Relaxed structures: Pm-3m CsAu(110) on P3221 SiO2(01-11)

4 cells of CsAu(110) on 3 of SiO2(01-11), with [1-1-1] along [1-213]; the film is strained by +0.3% and −0.5% in the plane and +0.1% along its normal. The learned potential PET-MAD placed the film on the substrate, for up to three pairs of terminations. DFT then relaxed up to 6 Å on each side of the interface, with the rest of the substrate held and the rest of the film rigid, and the same atoms of each slab alone.

The interface (32 Au, 32 Cs, 108 O and 54 Si atoms), relaxed in r2SCAN+rVV10:
226
Lattice="-2.437 6.8404 0 -12.185 -6.8404 0 0 0 56" pbc="T T F"
O -13.514 -1.362 6.667
O -8.64 -1.362 6.667
O -3.766 -1.362 6.667
O -10.377 -3.368 7.466
O -7.94 3.472 7.466
O -3.065 3.472 7.466
Si -9.454 -2.025 7.781
Si -4.58 -2.025 7.781
Si -2.143 4.815 7.781
O -12.298 -5.225 7.931
O -9.861 1.616 7.931
O -4.987 1.616 7.931
Si -10.875 -4.575 8.351
Si -8.438 2.265 8.351
Si -3.564 2.265 8.351
O -12.319 0.99 8.479
O -7.445 0.99 8.479
O -2.571 0.99 8.479
O -10.539 -0.976 8.57
O -5.665 -0.976 8.57
Si -10.815 0.562 8.636
Si -5.941 0.562 8.636
Si -1.067 0.562 8.636
O -3.228 5.864 8.57
O -13.479 -2.534 9.139
O -8.605 -2.534 9.139
O -6.168 4.306 9.139
O -11.085 -4.132 9.912
O -8.648 2.708 9.912
O -3.774 2.708 9.912
O -10.47 0.84 10.582
O -5.596 0.84 10.582
O -0.722 0.84 10.582
Si -13.465 -2.137 10.67
Si -8.591 -2.137 10.67
Si -6.154 4.703 10.67
O -12.473 -0.868 10.954
O -7.599 -0.867 10.954
O -2.725 -0.868 10.954
Si -12.012 -4.604 11.104
Si -9.575 2.236 11.104
Si -4.701 2.236 11.104
O -10.006 -1.704 11.305
O -5.132 -1.704 11.305
O -2.695 5.136 11.305
O -13.042 -3.454 11.533
O -8.168 -3.454 11.533
Si -11.025 -0.511 11.524
Si -6.151 -0.511 11.524
Si -1.277 -0.511 11.524
O -5.731 3.386 11.533
O -11.078 -4.918 12.359
O -8.641 1.922 12.359
O -3.767 1.922 12.359
O -11.078 -0.194 13.1
O -6.204 -0.194 13.1
O -1.33 -0.194 13.1
Si -11.053 -4.657 13.955
Si -8.616 2.183 13.955
Si -3.742 2.183 13.955
O -12.947 -1.725 14.103
O -8.073 -1.725 14.103
O -3.199 -1.725 14.103
O -10.093 -3.396 14.275
O -7.656 3.445 14.275
O -2.782 3.444 14.275
Si -12.012 -0.438 14.39
Si -7.138 -0.438 14.39
Si -2.264 -0.438 14.39
O -12.53 -4.321 14.505
O -10.093 2.519 14.505
O -5.219 2.519 14.505
O -12.947 0.849 14.678
O -8.073 0.849 14.678
O -3.199 0.849 14.678
Si -13.49 -3.06 14.826
Si -8.616 -3.06 14.826
Si -6.179 3.78 14.826
O -11.078 -0.683 15.681
O -6.204 -0.683 15.681
O -1.33 -0.683 15.681
O -13.515 -2.799 16.421
O -8.641 -2.799 16.421
O -6.204 4.042 16.421
Si -11.053 -0.421 17.276
Si -6.179 -0.421 17.276
Si -1.305 -0.421 17.276
O -10.51 -4.33 17.425
O -8.073 2.51 17.425
O -3.199 2.51 17.425
O -10.093 0.84 17.597
O -5.219 0.84 17.597
O -0.345 0.84 17.597
Si -9.575 -3.043 17.712
Si -7.138 3.797 17.712
Si -2.264 3.797 17.712
O -12.53 -0.085 17.827
O -7.656 -0.085 17.827
O -2.782 -0.085 17.827
O -10.51 -1.756 17.999
O -5.636 -1.756 17.999
O -3.199 5.085 17.999
Si -11.053 -5.665 18.147
Si -8.616 1.176 18.147
Si -3.742 1.176 18.147
O -8.641 -3.287 19.002
O -6.204 3.553 19.002
O -1.33 3.553 19.002
O -11.078 -5.403 19.743
O -8.641 1.437 19.743
O -3.767 1.437 19.743
Si -13.487 -3.066 20.612
Si -8.611 -3.06 20.613
Si -6.145 3.91 20.571
O -10.597 -0.15 20.705
O -0.68 -0.132 20.654
O -5.7 -0.039 20.797
O -5.132 5.101 20.845
O -7.615 -1.822 20.938
Si -11.988 -5.666 21.043
O -12.538 -1.827 20.991
Si -9.628 1.105 20.987
Si -4.637 1.131 21.045
O -2.797 4.096 21.141
O -10.08 -2.708 21.157
O -5.155 -2.624 21.154
O -12.981 -4.423 21.299
O -8.055 -4.409 21.306
Si -11.059 -1.47 21.546
O -5.59 2.545 21.543
Si -3.654 5.43 21.455
Si -6.191 -1.417 21.551
O -8.654 0.698 22.2
O -3.592 0.845 22.196
O -11.11 -5.908 22.356
O -3.667 5.778 23.022
O -11.043 -1.21 23.124
O -6.116 -1.163 23.12
Si -5.955 2.792 23.365
O -7.472 2.46 23.629
O -5.676 4.324 23.58
Si -8.501 1.186 23.728
Si -3.472 1.233 23.776
Si -10.897 -5.563 23.932
O -2.437 2.438 23.904
O -9.892 -4.306 24.014
O -4.987 1.765 24.104
O -8.011 -2.558 24.208
O -9.877 1.7 24.318
Si -4.626 5.409 24.3
O -12.823 -2.614 24.48
Si -6.95 -1.358 24.541
Si -11.777 -1.345 24.599
O -3.116 -0.092 24.594
O -7.858 0.034 24.624
O -12.279 -5.197 24.699
O -12.774 -0.028 24.682
Si -8.502 -3.98 24.817
Si -1.237 2.808 24.987
O -3.997 4.896 25.621
O -6.142 -1.532 25.861
O -10.851 -1.424 25.86
Au -8.732 -4.485 27.052
Au -2.316 2.591 27.051
Cs -2.335 6.527 27.198
Cs -3.884 -1.966 27.349
Cs -8.642 -0.421 27.419
Cs -11.548 -2.818 28.12
Au -4.043 2.403 29.026
Au -11.879 1.504 29.406
Au -8.036 -0.828 31.328
Cs -4.363 -0.589 31.338
Cs -9.181 2.635 31.316
Au -5.562 2.845 31.252
Au -3.094 5.909 31.282
Cs -1.789 2.537 31.464
Au -10.47 -4.16 31.625
Cs -11.653 -0.842 31.674
Cs -11.641 -5.919 34.392
Au -12.86 -2.499 34.392
Cs -9.204 -2.499 34.392
Au -5.549 -2.499 34.392
Au -10.423 0.921 34.392
Cs -6.767 0.921 34.392
Au -3.112 0.921 34.392
Cs -4.33 4.341 34.392
Au -10.423 -4.209 37.371
Cs -11.641 -0.789 37.371
Au -7.986 -0.789 37.371
Cs -4.33 -0.789 37.371
Cs -9.204 2.631 37.371
Au -5.549 2.631 37.371
Cs -1.893 2.631 37.371
Au -3.112 6.051 37.371
Cs -11.641 -5.919 40.349
Au -12.86 -2.499 40.349
Cs -9.204 -2.499 40.349
Au -5.549 -2.499 40.349
Au -10.423 0.921 40.349
Cs -6.767 0.921 40.349
Au -3.112 0.921 40.349
Cs -4.33 4.341 40.349
Au -10.423 -4.209 43.328
Cs -11.641 -0.789 43.328
Au -7.986 -0.789 43.328
Cs -4.33 -0.789 43.328
Cs -9.204 2.631 43.328
Au -5.549 2.631 43.328
Cs -1.893 2.631 43.328
Au -3.112 6.051 43.328
Cs -11.64 -5.92 46.252
Au -12.862 -2.499 46.345
Cs -9.203 -2.5 46.252
Au -5.551 -2.499 46.345
Au -10.425 0.921 46.345
Cs -6.766 0.92 46.252
Au -3.114 0.921 46.345
Cs -4.329 4.34 46.252
Au -10.425 -4.21 49.127
Au -7.988 -0.79 49.127
Au -5.551 2.631 49.127
Au -3.114 6.051 49.127
Cs -11.64 -0.791 49.309
Cs -4.329 -0.791 49.309
Cs -9.203 2.629 49.309
Cs -1.892 2.629 49.309

The strained slab of Pm-3m CsAu(110) alone (32 Au and 32 Cs atoms), relaxed in r2SCAN+rVV10:
64
Lattice="-2.437 6.8404 0 -12.185 -6.8404 0 0 0 34.56" pbc="T T F"
Cs -11.649 -5.934 6.831
Cs -9.212 -2.514 6.831
Cs -6.775 0.906 6.831
Cs -4.338 4.326 6.831
Au -12.871 -2.513 7.013
Au -5.56 -2.513 7.013
Au -10.434 0.907 7.013
Au -3.123 0.907 7.013
Au -10.434 -4.222 9.795
Au -7.997 -0.802 9.795
Au -5.56 2.619 9.795
Au -3.123 6.039 9.795
Cs -11.649 -0.802 9.889
Cs -4.338 -0.802 9.889
Cs -9.212 2.618 9.889
Cs -1.901 2.618 9.889
Cs -11.649 -5.932 12.812
Au -12.868 -2.512 12.812
Cs -9.212 -2.512 12.812
Au -5.557 -2.512 12.812
Au -10.431 0.908 12.812
Cs -6.775 0.909 12.812
Au -3.12 0.908 12.812
Cs -4.338 4.329 12.812
Au -10.431 -4.222 15.79
Cs -11.649 -0.802 15.79
Au -7.994 -0.802 15.79
Cs -4.338 -0.802 15.79
Cs -9.212 2.619 15.79
Au -5.557 2.619 15.79
Cs -1.901 2.619 15.79
Au -3.12 6.039 15.79
Cs -11.649 -5.932 18.769
Au -12.868 -2.512 18.769
Cs -9.212 -2.512 18.769
Au -5.557 -2.512 18.769
Au -10.431 0.908 18.769
Cs -6.775 0.909 18.769
Au -3.12 0.908 18.769
Cs -4.338 4.329 18.769
Au -10.431 -4.222 21.748
Cs -11.649 -0.802 21.748
Au -7.994 -0.802 21.748
Cs -4.338 -0.802 21.748
Cs -9.212 2.619 21.748
Au -5.557 2.619 21.748
Cs -1.901 2.619 21.748
Au -3.12 6.039 21.748
Cs -11.648 -5.933 24.672
Cs -9.211 -2.513 24.672
Cs -6.774 0.908 24.672
Cs -4.337 4.328 24.672
Au -12.87 -2.512 24.765
Au -5.559 -2.512 24.765
Au -10.433 0.908 24.765
Au -3.122 0.908 24.765
Au -10.434 -4.223 27.547
Au -7.997 -0.802 27.547
Au -5.559 2.618 27.547
Au -3.123 6.038 27.547
Cs -11.648 -0.804 27.729
Cs -4.337 -0.804 27.729
Cs -9.211 2.616 27.729
Cs -1.9 2.616 27.729
